Relaxed point defects in LiInTe2 (I-42d)

Each is one defect in a periodic cell, named by the atoms that it adds and removes. Nearby atoms may have rearranged, and its site needn't be the most stable one. Unless it was free, the lattice is the bulk crystal's, which may come from another functional.

One Te vacancy (In12Li12Te23, charge +2), relaxed in r2SCAN+rVV10:
47
Lattice="3.2219 -9.6656 -6.2959 3.2219 9.6656 -6.2959 9.6656 -3.2219 6.2959" pbc="T T T"
Li 6.382 -3.279 -9.57
Li 6.261 3.38 -9.29
In 10.044 -0.569 -8.969
Te 4.708 -4.713 -7.905
Te 4.835 1.601 -7.897
Te 7.928 -1.807 -7.811
In 6.827 -5.93 -6.739
In 6.447 0.038 -6.25
In 6.399 6.368 -6.303
Li 9.672 -3.259 -6.193
Te 14.522 -4.824 -4.721
Te 4.76 -1.563 -4.719
Te 11.242 -1.586 -4.715
Te 8.189 1.579 -4.735
Te 4.78 4.755 -4.731
Te 8.097 -4.847 -4.596
Li 9.681 -6.572 -3.154
In 12.835 -3.257 -3.15
Li 3.17 0.021 -3.172
In 6.544 3.21 -3.215
Li 9.69 6.405 -3.155
In 6.396 -3.134 -3.123
Li 9.683 -0.026 -3.107
Te 11.25 -11.271 -1.595
Te 4.859 -4.887 -1.584
Te 11.179 -4.884 -1.615
Te 1.653 -1.547 -1.553
Te 4.82 1.602 -1.635
Te 11.294 1.576 -1.594
Te 8.028 4.908 -1.568
Te 8.029 -8.056 -1.54
Te 8.008 -1.507 -1.544
Li 12.681 6.289 -0.187
Li 12.887 -0.022 -0.063
Li 6.436 -6.431 0.003
Li 12.839 -6.306 -0.009
In 9.619 -3.207 -0.017
Li 6.437 0.104 0.003
In 9.678 3.233 -0.042
In 9.729 -9.634 0.092
Te 4.914 -1.647 1.495
Te 11.342 -1.624 1.515
Te 8.033 1.624 1.544
Te 11.381 -7.969 1.567
Te 8.002 -4.842 1.563
In 9.671 -0.051 3.054
In 9.667 -6.41 3.155

One Te vacancy (In12Li12Te23, charge -2), relaxed in r2SCAN+rVV10:
47
Lattice="3.2219 -9.6656 -6.2959 3.2219 9.6656 -6.2959 9.6656 -3.2219 6.2959" pbc="T T T"
Li 6.526 -3.168 -9.447
Te 4.854 -4.675 -7.946
Te 4.955 1.59 -7.87
Te 8.156 -1.736 -7.786
In 6.503 -0.176 -6.262
Li 3.306 3.191 -6.327
Li 3.513 -9.365 -6.209
In 5.684 -6.991 -6.224
Li 9.556 -3.473 -6.18
Te 7.761 -5.137 -4.852
Te 14.661 -4.728 -4.8
Te 11.255 -1.676 -4.747
Te 8.128 1.585 -4.748
Te 4.835 4.814 -4.728
Te 4.753 -1.639 -4.648
In 5.801 -9.164 -3.295
Li 3.446 -6.626 -3.191
Li 9.562 -6.404 -3.215
In 6.487 -3.345 -3.207
In 12.947 -3.23 -3.155
Li 9.696 -0.026 -3.172
Li 3.29 0.08 -3.109
In 6.453 3.158 -3.116
Te 11.381 -11.268 -1.579
Te 8.085 -8.068 -1.635
Te 11.278 -4.883 -1.612
Te 8.038 -1.6 -1.607
Te 11.338 1.574 -1.598
Te 8.106 4.923 -1.633
Te 4.868 -4.916 -1.521
Te 1.69 -1.535 -1.518
Te 4.811 1.643 -1.508
In 9.664 -9.647 -0.037
Li 6.583 -6.496 -0.01
Li 12.897 -6.457 -0.022
In 9.712 -3.185 -0.014
Li 6.328 -0.072 -0.038
In 9.731 3.29 -0.048
In 3.333 -3.191 0.09
Te 7.985 1.675 1.446
Te 11.412 -8.133 1.624
Te 8.077 -4.808 1.606
Te 11.324 -1.544 1.583
Te 4.673 -1.4 1.704
Li 6.432 -3.05 3.091
In 9.658 0.189 3.119
In 9.779 -6.421 3.168

One Te vacancy (In12Li12Te23, charge +1, atomic moments summing to 0.5 μB), relaxed in r2SCAN+rVV10:
47
Lattice="3.2219 -9.6656 -6.2959 3.2219 9.6656 -6.2959 9.6656 -3.2219 6.2959" pbc="T T T"
Li 6.239 -3.349 -9.543
Li 6.301 3.376 -9.289
In 9.971 -0.502 -9.008
Te 4.89 1.569 -7.888
Te 4.573 -4.717 -7.84
Te 7.949 -1.922 -7.828
In 7.222 -5.379 -7.197
In 6.474 -0.072 -6.264
Li 3.256 3.183 -6.335
In 6.367 6.355 -6.28
In 12.929 -0.012 -6.216
Li 9.665 -3.385 -6.095
Te 14.533 -4.806 -4.761
Te 8.243 1.515 -4.806
Te 4.776 -1.569 -4.657
Te 11.227 -1.619 -4.696
Te 4.795 4.737 -4.675
Te 8.009 -4.938 -4.52
In 6.552 3.048 -3.231
Li 9.627 6.407 -3.18
Li 9.724 -6.512 -3.129
In 12.857 -3.269 -3.136
In 6.454 -3.154 -3.102
Li 9.685 -0.039 -3.087
Li 3.197 0.07 -3.148
Te 11.207 -11.294 -1.636
Te 1.652 -1.565 -1.573
Te 4.778 1.641 -1.6
Te 11.303 1.564 -1.57
Te 8.009 4.852 -1.615
Te 8.064 -8.051 -1.547
Te 4.858 -4.868 -1.548
Te 11.221 -4.866 -1.545
Te 7.997 -1.478 -1.497
Li 12.699 6.322 -0.226
Li 6.467 -6.429 -0.018
In 9.629 -3.171 0
Li 6.367 0.134 -0.019
In 9.659 3.232 -0.048
Li 12.847 -6.301 0.064
Te 4.869 -1.618 1.485
Te 7.984 1.637 1.516
Te 11.352 -8.007 1.574
Te 8.003 -4.832 1.565
Te 11.319 -1.589 1.556
In 9.633 0.016 3.075
In 9.656 -6.423 3.151

One Li vacancy (In12Li11Te24, charge -1), relaxed in r2SCAN+rVV10:
47
Lattice="3.2219 -9.6656 -6.2959 3.2219 9.6656 -6.2959 9.6656 -3.2219 6.2959" pbc="T T T"
Li 6.396 -3.149 -9.539
Te 4.855 -4.766 -7.91
Te 8.043 -1.653 -7.895
Te 4.833 1.657 -7.892
In 6.386 -6.467 -6.281
Li 3.235 -3.242 -6.3
Li 9.666 -3.216 -6.315
In 6.432 -0.003 -6.307
Te 4.73 -8.207 -4.884
Te 14.617 -4.683 -4.876
Te 8.08 -4.839 -4.739
Te 4.768 -1.601 -4.698
Te 11.227 -1.614 -4.715
Te 8.097 1.612 -4.73
Te 4.795 4.835 -4.727
In 6.416 -9.628 -3.2
Li 3.276 -6.528 -3.244
Li 9.654 -6.446 -3.153
In 12.923 -3.272 -3.196
Li 9.66 -0.007 -3.153
In 6.439 -3.228 -3.146
Li 3.136 -0.055 -3.066
In 6.441 3.227 -3.139
Te 8.057 -8.025 -1.577
Te 4.806 -4.889 -1.597
Te 11.285 -4.888 -1.581
Te 8.056 -1.575 -1.558
Te 4.817 1.568 -1.576
Te 11.269 1.556 -1.583
Te 8.076 4.863 -1.563
Te 11.424 -11.379 -1.42
Te 1.474 -1.513 -1.411
In 9.691 -9.712 -0.032
Li 6.454 -6.431 -0.004
In 3.207 -3.186 -0.028
In 9.684 -3.233 0.021
Li 6.427 0.003 0.011
Li 12.883 -0.005 -0.005
In 9.725 3.241 0.047
Te 11.322 -8.061 1.573
Te 8.026 -4.842 1.603
Te 4.899 -1.635 1.605
Te 11.326 -1.605 1.598
Te 8.021 1.616 1.581
In 9.729 -6.429 3.199
Li 6.525 -3.176 3.231
In 9.62 -0.027 3.197

One In vacancy (In11Li12Te24, charge -3), relaxed in r2SCAN+rVV10:
47
Lattice="3.2219 -9.6656 -6.2959 3.2219 9.6656 -6.2959 9.6656 -3.2219 6.2959" pbc="T T T"
Li 6.455 -0.014 -12.545
Li 6.583 -3.097 -9.289
In 9.602 -0.175 -9.349
Li 6.313 3.089 -9.311
Te 4.835 -4.778 -7.837
Te 7.93 -1.421 -7.659
Te 4.914 1.499 -7.646
Li 9.515 -3.174 -6.402
Li 3.317 3.221 -6.366
In 6.462 -6.489 -6.287
In 12.841 0.017 -6.288
In 6.458 6.382 -6.28
Li 3.251 -3.115 -6.211
Li 9.63 3.088 -6.212
Te 4.99 -1.528 -4.937
Te 7.889 1.5 -4.938
Te 11.179 -1.617 -4.755
Te 4.818 -8.078 -4.679
Te 8.082 -4.85 -4.704
Te 14.531 -4.794 -4.629
Te 4.777 4.873 -4.645
In 6.26 -3.196 -3.259
Li 3.35 -0.156 -3.298
Li 9.537 0.135 -3.298
In 6.6 3.155 -3.265
Li 9.686 -6.441 -3.18
Li 9.652 6.432 -3.15
In 12.93 -3.007 -3.038
Te 8.032 -1.601 -1.654
Te 4.828 1.583 -1.65
Te 11.28 -11.317 -1.563
Te 8.079 -8.015 -1.638
Te 4.84 -4.941 -1.556
Te 11.273 -4.858 -1.614
Te 1.651 -1.566 -1.576
Te 11.249 1.571 -1.583
Te 8.039 4.895 -1.539
In 9.647 -3.209 -0.053
Li 6.45 0.01 -0.087
In 9.713 3.295 0.024
Te 4.912 -1.606 1.53
Te 8.048 1.596 1.547
Te 11.342 -8.077 1.582
Te 8.019 -4.851 1.567
Te 11.332 -1.623 1.555
In 9.686 -6.455 3.158
In 9.714 -0.006 3.157

One In vacancy (In11Li12Te24, charge -2, atomic moments summing to 0.6 μB), loosely relaxed in r2SCAN+rVV10:
47
Lattice="3.2219 -9.6656 -6.2959 3.2219 9.6656 -6.2959 9.6656 -3.2219 6.2959" pbc="T T T"
In 9.556 -0.088 -9.367
Li 6.508 -3.134 -9.334
Li 6.387 3.135 -9.348
Te 4.828 -4.777 -7.839
Te 7.796 -1.388 -7.694
Te 5.053 1.428 -7.712
In 6.476 -6.468 -6.304
Li 9.514 -3.12 -6.342
In 12.872 0.015 -6.289
Li 3.342 3.168 -6.332
In 6.451 6.4 -6.288
Li 3.259 -3.135 -6.212
Li 9.619 3.097 -6.205
Te 5.024 -1.545 -4.933
Te 7.847 1.518 -4.918
Te 4.796 -8.044 -4.717
Te 8.088 -4.832 -4.709
Te 14.549 -4.824 -4.694
Te 11.223 -1.6 -4.706
Te 4.78 4.867 -4.66
Li 3.365 -0.137 -3.302
Li 9.524 0.128 -3.285
Li 9.675 -6.445 -3.167
In 6.285 -3.196 -3.231
In 6.582 3.181 -3.23
In 12.968 -3.113 -3.072
Li 9.657 6.428 -3.15
Te 11.284 -11.321 -1.572
Te 8.057 -8.022 -1.608
Te 11.285 -4.867 -1.601
Te 1.668 -1.558 -1.598
Te 8.028 -1.588 -1.631
Te 11.267 1.546 -1.587
Te 4.832 1.581 -1.64
Te 4.853 -4.92 -1.54
Te 8.024 4.919 -1.529
Li 6.421 -0.003 -0.05
In 9.643 -3.215 -0.047
Li 0.026 -0.014 0.008
In 9.684 3.256 0.005
Te 11.345 -8.072 1.592
Te 8.017 -4.857 1.565
Te 4.856 -1.6 1.587
Te 11.34 -1.636 1.555
Te 8.029 1.589 1.557
In 9.686 -6.446 3.159
In 9.71 -0.005 3.152

One interstitial Te atom (In12Li12Te25, charge -2), loosely relaxed in r2SCAN+rVV10:
49
Lattice="3.2219 -9.6656 -6.2959 3.2219 9.6656 -6.2959 9.6656 -3.2219 6.2959" pbc="T T T"
Li 6.436 -3.158 -9.563
Li 6.334 3.131 -9.486
Te 4.819 -4.729 -8.01
Te 7.985 -1.595 -7.928
Te 4.68 1.727 -7.822
In 6.429 -6.317 -6.4
Li 9.699 -3.141 -6.417
In 6.298 -0.011 -6.306
In 6.457 6.273 -6.282
Te 4.533 -1.886 -5.201
Te 4.811 -7.989 -4.789
Te 8.086 -4.727 -4.847
Te 14.624 -4.663 -4.834
Te 8.045 1.64 -4.808
Te 11.188 -1.542 -4.729
Te 4.729 4.735 -4.724
Te 11.238 -7.434 -4.289
Te 2.516 1.158 -3.997
In 6.137 -3.37 -3.467
In 6.422 -9.674 -3.22
In 12.894 -3.189 -3.211
In 6.46 3.231 -3.117
In 12.902 3.239 -3.101
Li 9.296 -6.179 -3.017
Li 9.397 -0.054 -3.015
Li 4.302 -0.582 -2.722
Te 7.108 -1.328 -2.065
Te 11.376 -11.253 -1.661
Te 11.081 -4.661 -1.669
Te 8.133 5.004 -1.721
Te 8.01 -8.057 -1.564
Te 4.779 -5.051 -1.647
Te 1.83 -1.649 -1.599
Te 11.235 1.652 -1.548
Te 5.054 1.682 -1.282
Li 12.516 -6.602 -0.462
Li 0.154 0.052 -0.178
In 9.712 -9.701 -0.042
Li 6.503 -6.388 0.006
In 9.579 3.358 0.05
Li 12.505 -0.215 0.225
Te 9.208 -0.67 0.331
In 10.346 -3.166 0.538
Li 6.663 0.266 0.467
Te 11.324 -8.042 1.535
Te 8.204 -4.769 1.504
Te 4.862 -1.616 1.512
In 10.009 -0.161 2.933
Li 6.595 -3.141 3.019

One interstitial Te atom (In12Li12Te25, charge -1, atomic moments summing to 0.6 μB), loosely relaxed in r2SCAN+rVV10:
49
Lattice="3.2219 -9.6656 -6.2959 3.2219 9.6656 -6.2959 9.6656 -3.2219 6.2959" pbc="T T T"
Li 6.401 -3.159 -9.511
Li 6.399 3.141 -9.473
Te 4.748 -4.742 -8.031
Te 8.013 -1.615 -7.915
Te 4.755 1.715 -7.843
In 6.357 -6.288 -6.4
Li 9.694 -3.157 -6.379
In 6.399 0.029 -6.31
In 6.443 6.327 -6.252
Te 4.609 -1.727 -5.026
Te 4.811 -8.007 -4.783
Te 8.074 -4.755 -4.818
Te 14.627 -4.689 -4.832
Te 8.097 1.725 -4.823
Te 11.194 -1.571 -4.702
Te 4.729 4.785 -4.698
Te 11.193 -7.565 -4.454
Te 2.308 1.302 -4.084
In 6.177 -3.385 -3.385
In 6.434 -9.666 -3.211
In 12.923 -3.195 -3.198
Li 9.54 0.034 -3.089
In 12.94 3.153 -3.052
In 6.48 3.275 -3.132
Li 9.377 -6.224 -3.016
Li 4.042 -0.435 -2.673
Te 7.16 -1.132 -2.219
Te 11.328 -11.267 -1.659
Te 11.218 -4.806 -1.66
Te 8.144 5.008 -1.689
Te 8.031 -8.054 -1.565
Te 4.795 -5.003 -1.589
Te 1.769 -1.631 -1.568
Te 11.272 1.583 -1.491
Te 4.981 1.749 -1.343
Li 12.693 -6.562 -0.242
Li 0.114 0.074 -0.162
In 9.699 -9.707 -0.022
Li 6.557 -6.367 -0.018
In 9.628 3.344 0.01
Te 9.039 -0.957 0.097
Li 12.701 -0.189 0.187
Li 6.528 0.231 0.336
In 10.321 -3.353 0.503
Te 4.88 -1.626 1.539
Te 11.343 -8.083 1.564
Te 8.208 -4.864 1.586
In 9.734 -0.078 2.842
Li 6.594 -3.178 3.027

One interstitial In atom (In13Li12Te24, charge +3), loosely relaxed in r2SCAN+rVV10:
49
Lattice="3.2219 -9.6656 -6.2959 3.2219 9.6656 -6.2959 9.6656 -3.2219 6.2959" pbc="T T T"
Li 6.461 -3.231 -9.452
In 9.662 -0.026 -9.443
Li 6.508 3.165 -9.351
Te 8.005 -1.635 -7.893
Te 4.93 -4.789 -7.838
Te 4.791 1.733 -7.808
In 6.498 -6.504 -6.267
Li 3.253 -3.286 -6.312
Li 9.624 -3.099 -6.317
In 6.451 0.046 -6.335
In 12.836 -0.028 -6.268
Li 9.686 3.101 -6.348
Li 3.236 -9.601 -6.25
Li 3.284 3.307 -6.242
Te 8.121 -4.77 -4.783
Te 4.7 -1.542 -4.8
Te 4.814 -8.043 -4.697
Te 11.206 -1.616 -4.678
Te 8.086 1.628 -4.729
Te 4.805 4.886 -4.703
Te 14.634 -4.721 -4.612
In 6.169 -3.387 -3.418
Li 9.645 0.027 -3.266
In 6.461 3.26 -3.174
Li 9.508 -6.362 -3.119
In 12.903 -3.142 -3.099
Li 3.326 -0.052 -3.038
Te 8.089 -8.047 -1.601
Te 11.358 -4.994 -1.643
Te 8.044 -1.747 -1.601
Te 4.883 1.586 -1.597
Te 11.253 1.755 -1.564
Te 7.984 5 -1.589
Te 11.192 -11.417 -1.521
Te 4.869 -4.875 -1.512
Te 1.586 -1.535 -1.541
In 9.598 -3.582 -0.063
In 9.645 -0.007 -0.144
In 3.24 -3.191 0.017
Li 6.341 -0.039 -0.015
In 9.715 3.602 0.012
Te 11.443 -8.193 1.541
Te 7.959 -5.008 1.623
Te 11.15 -1.66 1.554
Te 4.898 -1.617 1.591
Te 8.153 1.633 1.569
In 9.968 -6.389 2.947
Li 6.443 -3.245 3.095
In 9.644 -0.026 3.469

Te in place of one Li atom (In12Li11Te25, charge -1), loosely relaxed in r2SCAN+rVV10:
48
Lattice="3.2219 -9.6656 -6.2959 3.2219 9.6656 -6.2959 9.6656 -3.2219 6.2959" pbc="T T T"
Li 6.359 -3.139 -9.525
Te 4.781 -4.718 -7.887
Te 8.016 -1.622 -7.947
Te 4.792 1.721 -7.92
Li 9.644 -3.161 -6.382
In 6.4 0.021 -6.385
In 6.338 -6.409 -6.274
In 12.788 0.062 -6.306
Li 3.261 3.324 -6.325
Li 9.741 3.055 -6.207
In 6.97 6.083 -5.886
Te 4.645 -8.082 -4.841
Te 8.075 -4.763 -4.811
Te 14.492 -4.673 -4.768
Te 4.762 -1.52 -4.764
Te 11.141 -1.588 -4.726
Te 8.036 1.587 -4.709
Te 4.855 4.796 -4.6
Li 3.1 -6.331 -3.275
In 6.326 -9.564 -3.225
Li 9.596 -6.348 -3.16
In 6.402 -3.207 -3.188
In 12.806 -3.211 -3.137
Li 2.934 -0.02 -3.076
Li 9.643 0.032 -3.139
In 12.53 3.516 -3.11
In 6.377 3.081 -3.012
Li 9.714 6.488 -2.85
Te 2.729 -2.651 -1.913
Te 8.005 -7.979 -1.643
Te 5.069 -5.168 -1.645
Te 7.965 -1.49 -1.613
Te 11.18 -4.827 -1.523
Te 4.674 1.48 -1.503
Te 11.201 1.624 -1.525
Te 8.008 4.79 -1.509
Te 11.358 -11.281 -1.333
In 9.545 -3.141 0.001
Li 6.363 -0.02 0.043
Li 12.793 -6.431 0.05
In 9.633 3.22 0.158
Te 7.693 -4.656 1.462
Te 11.254 -1.507 1.509
Te 11.011 -7.863 1.617
Te 7.913 1.607 1.652
Te 5.012 -1.569 1.839
In 9.587 -0.009 3.213
Te 10.317 -4.083 4.798

Te in place of one Li atom (In12Li11Te25, charge -3), loosely relaxed in r2SCAN+rVV10:
48
Lattice="3.2219 -9.6656 -6.2959 3.2219 9.6656 -6.2959 9.6656 -3.2219 6.2959" pbc="T T T"
Li 6.536 -2.87 -9.84
Te 8.151 -1.59 -7.996
Te 5.013 -4.683 -7.933
Te 4.856 1.924 -7.823
In 6.447 0.034 -6.489
In 6.404 -6.513 -6.358
Li 9.643 -3.31 -6.424
Te 11.22 -1.592 -4.978
Te 4.779 -8.229 -4.864
Te 4.845 -1.594 -4.884
Te 8.085 1.623 -4.86
Te 8.097 -4.849 -4.779
Te 4.863 4.928 -4.826
Te 13.693 -5.15 -3.677
Li 9.36 -0.314 -3.476
Li 3.235 -6.414 -3.386
Li 3.474 0.238 -3.438
In 6.572 -9.551 -3.226
Li 9.913 -6.262 -3.225
In 6.395 -3.274 -3.209
In 6.484 3.299 -3.244
In 12.648 -2.814 -2.915
In 12.775 3.279 -2.717
Li 9.764 6.513 -2.723
Te 11.054 0.979 -1.965
Te 2.28 -1.423 -1.796
Te 8.219 -7.886 -1.669
Te 4.921 1.6 -1.653
Te 4.898 -5.019 -1.63
Te 7.88 -1.574 -1.579
Te 8.09 4.72 -1.494
Te 11.512 -11.236 -1.275
Te 11.038 -4.565 -1.337
Li 12.859 -6.323 -0.219
In 9.827 2.839 -0.208
Te 12.156 4.329 -0.171
In 3.439 -3.158 -0.071
In 9.79 -9.493 0.023
Li 6.583 -6.447 -0.012
Li 6.329 -0.04 0.017
Li 12.717 0.137 0.006
In 9.325 -3.162 0.28
Te 7.978 1.51 1.517
Te 11.27 -7.78 1.64
Te 11.192 -1.525 1.626
Te 7.765 -4.827 1.823
Te 5.05 -1.689 1.751
In 9.636 0.108 3.275

Te in place of one Li atom (In12Li11Te25, charge -2, atomic moments summing to 0.6 μB), loosely relaxed in r2SCAN+rVV10:
48
Lattice="3.2219 -9.6656 -6.2959 3.2219 9.6656 -6.2959 9.6656 -3.2219 6.2959" pbc="T T T"
Li 6.497 -2.932 -9.754
Te 8.119 -1.598 -7.986
Te 4.98 -4.712 -7.949
Te 4.894 1.891 -7.837
Li 9.656 -3.303 -6.432
In 6.449 0.018 -6.436
In 6.396 -6.5 -6.35
Te 11.17 -1.546 -4.957
Te 4.745 -8.216 -4.905
Te 8.103 -4.853 -4.8
Te 4.835 -1.612 -4.832
Te 8.096 1.637 -4.846
Te 4.839 4.902 -4.763
Te 13.661 -5.111 -3.895
Li 3.258 -6.422 -3.389
Li 9.439 -0.187 -3.399
Li 3.365 0.145 -3.37
In 6.514 -9.548 -3.247
Li 9.86 -6.315 -3.243
In 6.45 -3.262 -3.202
In 6.474 3.253 -3.212
In 12.65 -2.773 -2.952
In 12.792 3.276 -2.813
Li 9.753 6.554 -2.82
Te 11.188 1.066 -1.859
Te 8.163 -7.887 -1.684
Te 2.045 -1.482 -1.688
Te 4.887 -4.978 -1.642
Te 7.975 -1.578 -1.585
Te 4.872 1.571 -1.645
Te 8.115 4.754 -1.544
Te 11.139 -4.648 -1.4
Te 11.478 -11.245 -1.326
In 9.844 2.926 -0.21
Li 12.875 -6.418 -0.11
In 9.748 -9.511 -0.034
Li 6.564 -6.415 -0.012
In 3.396 -3.218 -0.021
Li 6.355 -0.053 -0.026
Li 12.824 0.07 0.053
Te 12.239 4.564 0.091
In 9.451 -3.178 0.219
Te 7.969 1.516 1.474
Te 11.257 -7.859 1.61
Te 11.232 -1.533 1.62
Te 5.007 -1.653 1.691
Te 7.838 -4.789 1.775
In 9.603 0.096 3.229

Li in place of one Te atom (In12Li13Te23, charge +3), relaxed in r2SCAN+rVV10:
48
Lattice="3.2219 -9.6656 -6.2959 3.2219 9.6656 -6.2959 9.6656 -3.2219 6.2959" pbc="T T T"
Li 5.653 1.507 -11.046
Li 6.572 -3.234 -9.787
In 10.067 -0.475 -8.959
Li 5.439 4.131 -8.208
Te 5.065 1.449 -8.135
Te 4.875 -4.563 -8.017
Te 8.052 -1.896 -7.851
In 6.917 -5.865 -6.785
Li 3.331 2.931 -6.405
In 6.566 -0.054 -6.282
Li 9.807 -3.359 -6.243
Li 3.274 -3.213 -6.244
In 12.843 0.102 -6.156
Te 4.938 4.703 -4.926
Te 14.578 -4.722 -4.78
Te 8.291 1.521 -4.775
Te 11.219 -1.618 -4.675
Te 4.805 -1.544 -4.735
Te 8.159 -4.841 -4.599
In 6.676 3.225 -3.301
Li 9.752 -6.548 -3.171
In 6.446 -3.123 -3.157
In 12.754 -3.361 -3.115
Li 3.25 0.008 -3.112
Li 9.739 -0.014 -3.023
Te 4.921 1.682 -1.698
Te 4.869 -4.85 -1.63
Te 11.483 1.536 -1.566
Te 8.224 4.868 -1.624
Te 8.06 -7.957 -1.522
Te 11.203 -4.961 -1.487
Te 1.664 -1.507 -1.494
Te 8.052 -1.544 -1.519
Te 11.447 -11.131 -1.364
Li 11.874 5.535 -1.132
Li 6.541 0.2 -0.078
In 3.364 -3.156 0.015
In 9.637 -3.214 0.05
In 9.786 3.15 -0.021
Li 6.439 -6.327 0.05
Te 5.02 -1.47 1.516
Te 11.392 -1.667 1.577
Te 8.127 1.61 1.577
Te 11.507 -8.161 1.655
Te 8.058 -4.811 1.722
In 9.84 -6.437 3.117
In 9.814 0.01 3.111
Li 6.569 -3.013 3.202

Li in place of one Te atom (In12Li13Te23, charge -1), relaxed in r2SCAN+rVV10:
48
Lattice="3.2219 -9.6656 -6.2959 3.2219 9.6656 -6.2959 9.6656 -3.2219 6.2959" pbc="T T T"
Li 6.52 -3.219 -9.439
Li 6.598 -0.13 -9.276
Te 4.865 -4.695 -7.945
Te 4.964 1.553 -7.873
Te 8.147 -1.702 -7.757
Li 3.44 -9.393 -6.39
Li 3.26 -3.222 -6.359
Li 3.323 3.24 -6.325
In 5.664 -7.027 -6.246
Li 9.529 -3.506 -6.173
In 6.52 -0.176 -6.108
Te 7.727 -5.149 -4.863
Te 14.649 -4.695 -4.833
Te 11.237 -1.63 -4.804
Te 8.134 1.638 -4.715
Te 4.856 4.851 -4.733
Te 4.727 -1.652 -4.615
In 6.06 -9.109 -3.368
Li 9.592 -6.361 -3.273
In 6.504 -3.346 -3.197
In 12.866 -3.208 -3.201
Li 9.714 0.004 -3.184
Li 3.337 -6.411 -3.079
Li 3.301 0.124 -3.114
In 6.444 3.205 -3.087
Te 11.364 -11.236 -1.663
Te 8.134 -7.972 -1.622
Te 11.283 -4.879 -1.63
Te 8.073 -1.582 -1.644
Te 11.381 1.591 -1.626
Te 8.122 4.967 -1.628
Te 4.895 -4.872 -1.468
Te 1.712 -1.519 -1.549
Te 4.83 1.654 -1.501
In 9.692 -9.637 -0.079
Li 6.388 -0.054 -0.082
In 9.717 3.256 -0.119
Li 6.583 -6.47 0.016
In 9.724 -3.165 -0.039
In 3.34 -3.135 0.097
Te 8.006 1.694 1.425
Te 11.356 -1.533 1.546
Te 11.413 -8.099 1.574
Te 8.097 -4.782 1.588
Te 4.76 -1.381 1.693
In 9.8 -6.389 3.129
Li 6.457 -3.074 3.064
In 9.696 0.201 3.069

Li in place of one Te atom (In12Li13Te23, charge +2, atomic moments summing to 0.5 μB), relaxed in r2SCAN+rVV10:
48
Lattice="3.2219 -9.6656 -6.2959 3.2219 9.6656 -6.2959 9.6656 -3.2219 6.2959" pbc="T T T"
Li 5.718 1.403 -11.016
Li 6.598 -3.235 -9.723
In 9.488 0.072 -9.451
Li 5.559 4.11 -8.236
Te 5.066 1.429 -8.115
Te 4.861 -4.563 -8
Te 8.136 -1.881 -7.886
In 6.923 -5.839 -6.766
Li 3.348 2.954 -6.425
Li 9.854 -3.311 -6.304
In 6.584 -0.168 -6.329
Li 3.262 -3.21 -6.193
In 12.81 0.078 -6.225
Te 4.95 4.718 -4.952
Te 14.558 -4.783 -4.771
Te 8.255 1.503 -4.817
Te 11.231 -1.637 -4.677
Te 4.806 -1.546 -4.683
Te 8.218 -4.793 -4.615
In 6.642 3.189 -3.323
Li 9.712 -6.563 -3.13
In 12.764 -3.363 -3.109
In 6.48 -3.127 -3.135
Li 3.244 0.034 -3.089
Li 9.74 -0.001 -3.077
Te 4.916 1.681 -1.657
Te 4.963 -4.879 -1.582
Te 11.472 1.524 -1.584
Te 8.207 4.816 -1.638
Te 8.042 -7.99 -1.548
Te 11.211 -4.963 -1.475
Te 1.723 -1.563 -1.499
Te 8.088 -1.517 -1.52
Te 11.497 -11.166 -1.32
Li 11.985 5.521 -1.08
Li 6.455 0.084 -0.016
In 9.751 3.108 -0.032
Li 6.564 -6.367 0.084
In 9.645 -3.205 0.064
In 3.477 -3.149 0.054
Te 11.48 -8.191 1.648
Te 11.407 -1.64 1.576
Te 4.952 -1.449 1.647
Te 8.09 1.576 1.584
Te 8.061 -4.756 1.78
In 9.853 -6.446 3.109
In 9.8 0.005 3.13
Li 6.517 -2.97 3.295

In in place of one Te atom (In13Li12Te23, charge +1), relaxed in r2SCAN+rVV10:
48
Lattice="3.2219 -9.6656 -6.2959 3.2219 9.6656 -6.2959 9.6656 -3.2219 6.2959" pbc="T T T"
In 6.574 0.849 -10.454
Li 6.524 -3.349 -9.13
Li 5.993 3.719 -9.064
Te 8.126 -1.147 -8.323
Te 4.708 1.638 -7.899
Te 5.038 -5.165 -7.517
Li 9.502 -3.082 -6.601
In 6.531 0.072 -6.353
Li 3.411 -3.318 -6.319
In 6.619 -6.922 -5.862
Te 8.232 -4.811 -4.805
Te 4.943 -1.628 -4.812
Te 11.122 -1.625 -4.843
Te 8.123 1.694 -4.751
Te 4.796 4.859 -4.666
Te 14.411 -5.048 -4.506
In 6.662 -9.009 -3.728
In 12.659 -3.251 -3.175
In 6.589 -3.227 -3.195
Li 3.359 -0.067 -3.173
Li 9.689 0.049 -3.215
Li 9.783 -6.348 -3.141
In 6.408 3.176 -3.101
Li 9.607 6.521 -3.05
Te 8.108 -7.849 -1.598
Te 4.899 -4.836 -1.601
Te 1.662 -1.554 -1.567
Te 8.202 -1.578 -1.611
Te 11.284 1.584 -1.587
Te 11.284 -11.319 -1.486
Te 4.97 1.398 -1.514
Te 8.038 4.844 -1.537
Te 11.331 -4.928 -1.44
Li 12.276 5.749 -0.429
In 9.58 -9.637 -0.058
Li 6.48 -6.359 0.013
In 3.267 -3.209 0.045
Li 6.624 -0.132 0.032
In 9.546 3.085 0.017
In 9.699 -3.222 0.061
Li 12.847 0.084 0.067
Te 11.253 -7.982 1.482
Te 7.957 -4.729 1.643
Te 11.42 -1.655 1.613
Te 4.902 -1.567 1.585
Te 8.066 1.486 1.742
In 9.643 -6.384 3.122
In 9.834 -0.081 3.283
